Relaxed structures: Pca21 ZrO2(210) on P3121 GeO2(10-10)

1 cell of ZrO2(210) on 2 of GeO2(10-10), with [001] along [1-210]; the film is strained by −1.0% and −3.1% in the plane and +1.6% along its normal. The learned potential PET-MAD placed the film on the substrate, for up to three pairs of terminations. DFT then relaxed up to 6 Å on each side of the interface, with the rest of the substrate held and the rest of the film rigid, and the same atoms of each slab alone.

The interface (30 Ge, 124 O and 32 Zr atoms), relaxed in r2SCAN+rVV10:
186
Lattice="4.9275 0 0 0 11.3015 0 0 0 53.76" pbc="T T F"
O 3.991 3.279 7.143
O 3.991 8.929 7.143
O 3.441 0.476 7.177
O 3.441 6.126 7.177
Ge 4.143 1.817 8.08
Ge 3.369 4.616 8.066
Ge 4.143 7.468 8.08
Ge 3.369 10.267 8.066
O 0.864 1.375 8.429
O 0.864 7.026 8.429
O 1.721 4.321 8.557
O 1.721 9.972 8.557
Ge 0.915 5.577 9.444
Ge 0.915 11.227 9.444
O 3.461 2.227 9.619
O 4.221 4.967 9.599
O 3.461 7.878 9.619
O 4.221 10.618 9.599
O 1.617 0.401 10.949
O 1.617 6.052 10.949
Ge 2.655 1.804 11.101
Ge 2.655 7.455 11.101
O 1.708 3.222 11.448
O 1.708 8.873 11.448
O 3.76 1.395 12.403
O 3.76 7.046 12.403
O 4.369 4.255 12.755
O 4.369 9.906 12.755
Ge 1.1 3.767 12.989
Ge 1.1 9.418 12.989
Ge 3.564 0 13.445
Ge 3.564 5.651 13.445
O 1.905 5.162 13.68
O 1.905 10.813 13.68
O 1.296 2.372 14.031
O 1.296 8.023 14.031
O 4.19 0.488 14.999
O 4.19 6.139 14.999
Ge 0.264 1.884 15.351
Ge 0.264 7.534 15.351
O 4.19 3.279 15.703
O 4.19 8.93 15.703
O 1.296 1.395 16.67
O 1.296 7.046 16.67
O 1.905 4.255 17.022
O 1.905 9.906 17.022
Ge 3.564 3.767 17.256
Ge 3.564 9.418 17.256
Ge 1.1 0 17.713
Ge 1.1 5.651 17.713
O 4.369 5.162 17.947
O 4.369 10.813 17.947
O 3.76 2.372 18.299
O 3.76 8.023 18.299
O 1.726 0.488 19.266
O 1.726 6.139 19.266
Ge 2.727 1.884 19.618
Ge 2.727 7.534 19.618
O 1.726 3.279 19.97
O 1.726 8.93 19.97
O 3.76 1.395 20.938
O 3.76 7.046 20.938
O 4.369 4.255 21.289
O 4.369 9.906 21.289
Ge 1.1 3.767 21.523
Ge 1.1 9.418 21.523
Ge 3.564 0 21.976
Ge 3.566 5.649 21.973
O 1.912 5.158 22.216
O 1.909 10.809 22.21
O 1.27 2.389 22.584
O 1.306 8.027 22.568
O 4.186 0.487 23.529
O 4.208 6.13 23.519
Ge 0.228 1.899 23.895
Ge 0.285 7.51 23.881
O 4.116 3.281 24.218
O 4.206 8.904 24.231
O 1.319 1.374 25.163
O 1.357 7.017 25.175
O 1.896 9.904 25.633
Ge 3.62 3.776 25.829
Ge 3.569 9.398 25.772
O 1.916 4.219 25.868
Ge 1.088 0.016 26.243
Ge 1.103 5.717 26.313
O 4.345 5.275 26.384
O 4.345 10.827 26.438
O 4.156 2.476 26.83
O 3.602 8.068 26.874
O 1.553 0.633 27.839
O 1.367 6.359 27.938
Zr 0.369 2.34 28.465
Zr 2.695 7.894 28.619
O 1.674 3.821 28.883
O 1.416 9.4 28.994
O 4.171 3.943 29.201
O 3.868 9.519 29.297
O 3.788 1.442 29.483
Zr 2.647 11.079 29.58
Zr 0.533 5.387 29.74
O 3.819 6.699 29.775
O 1.332 1.751 30.437
Zr 2.903 3.18 30.548
O 1.374 7.222 30.587
Zr 0.313 9.051 30.788
O 1.599 10.637 31.262
O 1.698 4.711 31.377
O 4.054 10.825 31.458
O 4.191 4.883 31.558
Zr 2.935 6.477 31.871
O 3.585 8.362 31.867
Zr 0.427 0.976 32.161
O 3.63 2.152 32.182
O 1.067 8.896 32.928
Zr 2.881 10.025 32.993
O 1.134 2.666 33.257
Zr 0.439 4.569 33.256
O 1.677 6.255 33.55
O 4.135 6.348 33.739
O 1.672 0.259 33.776
O 4.144 0.34 33.927
O 3.546 3.946 34.183
Zr 2.91 2.029 34.253
Zr 0.455 7.848 34.535
O 3.534 8.927 34.549
O 1.071 4.535 35.339
Zr 2.918 5.612 35.354
Zr 0.446 0.13 35.637
O 1.08 9.513 35.705
O 1.68 1.82 35.964
O 4.135 1.902 36.115
O 1.672 7.114 36.153
O 4.144 7.196 36.303
Zr 2.91 8.885 36.629
O 3.546 10.802 36.56
Zr 0.455 3.401 36.911
O 3.534 4.481 36.925
O 1.071 0.088 37.716
Zr 2.918 1.166 37.731
Zr 0.446 6.985 38.013
O 1.08 5.067 38.081
O 1.68 8.676 38.34
O 1.672 2.668 38.529
O 4.135 8.757 38.492
O 4.144 2.749 38.68
O 3.546 6.356 38.936
Zr 2.91 4.439 39.006
O 3.534 0.035 39.302
Zr 0.455 10.257 39.288
O 1.071 6.944 40.092
Zr 2.918 8.021 40.107
Zr 0.446 2.539 40.389
O 1.08 0.621 40.458
O 1.68 4.229 40.716
O 4.135 4.311 40.868
O 1.672 9.523 40.906
O 4.144 9.605 41.056
O 3.585 1.907 41.346
Zr 2.923 0.007 41.38
Zr 0.392 5.852 41.647
O 3.505 6.945 41.714
Zr 2.873 3.596 42.438
O 1.159 2.422 42.456
Zr 0.503 9.435 42.739
O 1.082 7.51 42.777
O 1.75 11.052 43.085
O 1.569 5.057 43.194
O 4.186 11.122 43.28
O 4.034 5.171 43.393
Zr 2.711 6.75 43.837
O 3.843 8.6 44.009
Zr 0.554 1.304 44.103
O 3.807 2.683 44.081
O 1.328 9.237 44.802
Zr 3.033 10.481 45.012
Zr 0.185 4.813 45.111
O 1.35 3.113 45.158
O 1.347 6.423 45.467
O 1.797 0.655 45.579
O 3.8 6.47 45.571
O 4.252 0.775 45.754
Zr 0.003 8.081 45.758
Zr 3.056 2.37 45.935
O 4.056 3.916 46.607
O 3.739 9.398 46.575

The strained slab of Pca21 ZrO2(210) alone (64 O and 32 Zr atoms), relaxed in r2SCAN+rVV10:
96
Lattice="4.9275 0 0 0 11.3015 0 0 0 32" pbc="T T F"
O 1.589 0.642 6.719
O 1.284 6.455 6.749
Zr 0.585 2.196 7.366
Zr 2.465 7.791 7.548
O 1.789 3.779 7.558
O 4.257 3.909 7.738
O 1.323 9.39 7.748
O 3.802 9.45 7.86
O 3.813 1.447 8.164
Zr 2.631 11.059 8.207
Zr 0.568 5.385 8.298
O 3.794 6.637 8.516
O 1.336 1.873 9.227
Zr 3.013 3.254 9.21
O 1.382 7.263 9.304
Zr 0.239 9.108 9.479
O 1.566 10.683 9.935
O 1.722 4.734 10.029
O 4.028 10.807 10.131
O 4.211 4.809 10.23
O 3.534 8.353 10.539
Zr 2.962 6.425 10.569
Zr 0.403 0.967 10.879
O 3.615 2.139 10.865
O 1.027 8.917 11.612
Zr 2.847 10.009 11.671
Zr 0.452 4.554 11.934
O 1.115 2.656 11.976
O 1.67 6.254 12.233
O 4.128 6.343 12.421
O 1.666 0.253 12.458
O 4.137 0.335 12.609
Zr 2.903 2.024 12.935
O 3.54 3.941 12.865
Zr 0.448 7.842 13.217
O 3.528 8.922 13.231
O 1.065 4.529 14.021
Zr 2.912 5.607 14.036
Zr 0.44 0.125 14.319
O 1.074 9.508 14.387
O 1.674 1.815 14.646
O 4.128 1.897 14.797
O 1.666 7.109 14.835
O 4.137 7.19 14.985
O 3.54 10.796 15.242
Zr 2.903 8.88 15.311
Zr 0.448 3.396 15.594
O 3.528 4.476 15.608
O 1.065 0.083 16.398
Zr 2.912 1.161 16.413
Zr 0.44 6.98 16.695
O 1.074 5.062 16.763
O 1.674 8.67 17.022
O 1.666 2.663 17.211
O 4.128 8.752 17.174
O 4.137 2.744 17.362
O 3.54 6.35 17.618
Zr 2.903 4.433 17.688
O 3.528 0.03 17.984
Zr 0.448 10.252 17.97
O 1.065 6.939 18.774
Zr 2.912 8.016 18.789
O 1.074 0.616 19.14
Zr 0.44 2.534 19.072
O 1.674 4.224 19.398
O 4.128 4.306 19.55
O 1.666 9.518 19.588
O 4.137 9.6 19.738
O 3.578 1.901 20.028
Zr 2.916 0.002 20.062
Zr 0.385 5.847 20.329
O 3.498 6.94 20.396
O 1.152 2.417 21.138
Zr 2.867 3.591 21.12
Zr 0.496 9.43 21.422
O 1.076 7.505 21.459
O 1.744 11.046 21.767
O 1.562 5.052 21.876
O 4.179 11.117 21.962
O 4.028 5.166 22.075
Zr 2.705 6.745 22.519
O 3.836 8.595 22.691
Zr 0.548 1.298 22.785
O 3.801 2.677 22.763
O 1.322 9.232 23.484
Zr 3.027 10.476 23.694
O 1.344 3.108 23.84
Zr 0.178 4.808 23.793
O 1.34 6.418 24.149
O 1.791 0.65 24.261
O 3.793 6.465 24.253
O 4.245 0.77 24.436
Zr 4.924 8.076 24.441
Zr 3.049 2.365 24.617
O 4.049 3.91 25.289
O 3.732 9.392 25.258

The interface (30 Ge, 124 O and 32 Zr atoms), relaxed in r2SCAN+rVV10:
186
Lattice="4.9275 0 0 0 11.3015 0 0 0 53.76" pbc="T T F"
O 1.282 1.756 6.797
O 1.282 7.407 6.797
O 1.879 4.441 7.201
O 1.879 10.092 7.201
Ge 1.12 0.377 7.678
Ge 1.12 6.028 7.678
Ge 3.36 4.082 7.938
Ge 3.36 9.733 7.938
O 4.401 5.41 8.051
O 4.401 11.06 8.051
O 3.791 2.586 8.631
O 3.791 8.236 8.631
O 1.827 0.457 9.354
O 1.827 6.108 9.354
Ge 2.71 1.862 9.848
Ge 2.71 7.513 9.848
O 1.727 3.269 10.213
O 1.727 8.92 10.213
O 3.753 1.383 11.158
O 3.753 7.033 11.158
O 4.374 4.265 11.515
O 4.374 9.915 11.515
Ge 1.099 3.767 11.764
Ge 1.099 9.418 11.764
Ge 3.564 0 12.214
Ge 3.564 5.651 12.214
O 1.905 5.162 12.448
O 1.905 10.813 12.448
O 1.296 2.372 12.8
O 1.296 8.023 12.8
O 4.19 0.488 13.767
O 4.19 6.139 13.767
Ge 0.264 1.884 14.119
Ge 0.264 7.534 14.119
O 4.19 3.279 14.471
O 4.19 8.93 14.471
O 1.296 1.395 15.438
O 1.296 7.046 15.438
O 1.905 4.255 15.79
O 1.905 9.906 15.79
Ge 3.564 3.767 16.024
Ge 3.564 9.418 16.024
Ge 1.1 0 16.481
Ge 1.1 5.651 16.481
O 4.369 5.162 16.715
O 4.369 10.813 16.715
O 3.76 2.372 17.067
O 3.76 8.023 17.067
O 1.726 0.488 18.035
O 1.726 6.139 18.035
Ge 2.727 1.884 18.386
Ge 2.727 7.534 18.386
O 1.726 3.279 18.738
O 1.726 8.93 18.738
O 3.76 1.395 19.706
O 3.76 7.046 19.706
O 4.369 4.255 20.057
O 4.369 9.906 20.057
Ge 1.1 3.767 20.292
Ge 1.1 9.418 20.292
Ge 3.564 0 20.748
Ge 3.564 5.651 20.748
O 1.905 5.162 20.983
O 1.905 10.813 20.983
O 1.296 2.372 21.334
O 1.296 8.023 21.334
O 4.192 0.496 22.295
O 4.188 6.148 22.298
Ge 0.236 7.565 22.633
Ge 0.264 1.883 22.663
O 4.184 8.982 22.927
O 4.164 3.261 23.004
O 1.253 7.113 23.971
O 1.201 1.427 24.059
O 1.859 4.354 24.141
O 1.947 9.982 24.247
Ge 3.482 3.83 24.495
Ge 3.577 9.421 24.503
Ge 1.052 5.677 24.946
Ge 1.11 11.278 25.064
O 4.333 5.183 25.216
O 4.391 10.757 25.279
O 3.793 7.929 25.41
O 3.422 2.565 25.686
O 1.776 6.076 26.49
O 1.711 0.527 26.611
Ge 2.709 7.537 26.727
Ge 2.209 2.188 26.878
O 1.771 8.98 27.001
O 0.879 3.279 27.103
O 3.501 7.539 28.31
O 3.088 2.244 28.413
Zr 4.769 3.571 28.806
Zr 2.318 9.411 28.907
O 3.612 10.926 29.274
O 3.466 4.982 29.421
O 0.988 5.195 29.513
O 1.159 10.974 29.505
O 0.728 8.485 29.803
Zr 4.652 6.712 29.913
Zr 2.442 1.114 30.15
O 0.625 2.325 30.085
O 3.187 8.877 30.824
Zr 4.829 10.225 30.907
O 3.089 2.86 31.175
Zr 2.28 4.768 31.153
O 3.535 6.403 31.584
O 3.608 0.401 31.789
O 1.065 6.528 31.769
O 1.159 0.587 31.9
O 0.52 4.1 32.147
Zr 4.822 2.205 32.242
Zr 2.341 8.009 32.513
O 0.586 9.151 32.528
O 2.96 4.671 33.29
Zr 4.803 5.757 33.335
Zr 2.351 0.293 33.613
O 3.014 9.681 33.641
O 3.586 1.992 33.925
O 1.115 2.072 34.084
O 3.58 7.284 34.122
O 1.124 7.366 34.272
O 0.526 10.972 34.529
Zr 4.817 9.055 34.598
Zr 2.363 3.571 34.88
O 0.515 4.651 34.895
O 2.979 0.259 35.685
Zr 4.826 1.336 35.7
Zr 2.354 7.155 35.982
O 2.988 5.237 36.05
O 3.588 8.846 36.309
O 3.58 2.838 36.498
O 1.115 8.927 36.461
O 1.124 2.919 36.648
O 0.526 6.526 36.905
Zr 4.817 4.609 36.975
O 0.515 0.205 37.271
Zr 2.363 10.427 37.257
O 2.979 7.114 38.061
Zr 4.826 8.191 38.076
O 2.988 0.791 38.427
Zr 2.354 2.709 38.358
O 3.588 4.399 38.685
O 1.115 4.481 38.837
O 3.58 9.693 38.874
O 1.124 9.775 39.025
O 0.526 2.079 39.282
Zr 4.817 0.162 39.351
Zr 2.363 5.981 39.633
O 0.515 7.06 39.647
O 2.979 2.668 40.438
Zr 4.826 3.745 40.452
Zr 2.354 9.564 40.735
O 2.988 7.646 40.803
O 3.588 11.255 41.062
O 1.115 0.035 41.213
O 3.58 5.247 41.251
O 1.124 5.329 41.401
Zr 4.83 7.032 41.725
O 0.565 8.932 41.691
Zr 2.3 1.576 41.992
O 0.485 2.669 42.06
O 3.066 9.448 42.802
Zr 4.781 10.621 42.783
O 2.99 3.234 43.122
Zr 2.411 5.159 43.085
O 3.658 6.776 43.431
O 3.477 0.781 43.54
O 1.166 6.846 43.625
O 1.015 0.895 43.738
Zr 4.619 2.474 44.182
O 0.823 4.324 44.355
Zr 2.462 8.329 44.449
O 0.788 9.708 44.426
O 3.236 4.961 45.148
Zr 0.014 6.205 45.358
Zr 2.092 0.537 45.457
O 3.258 10.139 45.503
O 3.255 2.147 45.812
O 0.78 2.194 45.916
O 3.705 7.68 45.925
Zr 1.911 3.805 46.104
O 1.232 7.801 46.099
Zr 0.036 9.396 46.28
O 0.719 5.121 46.921
O 1.036 10.941 46.952
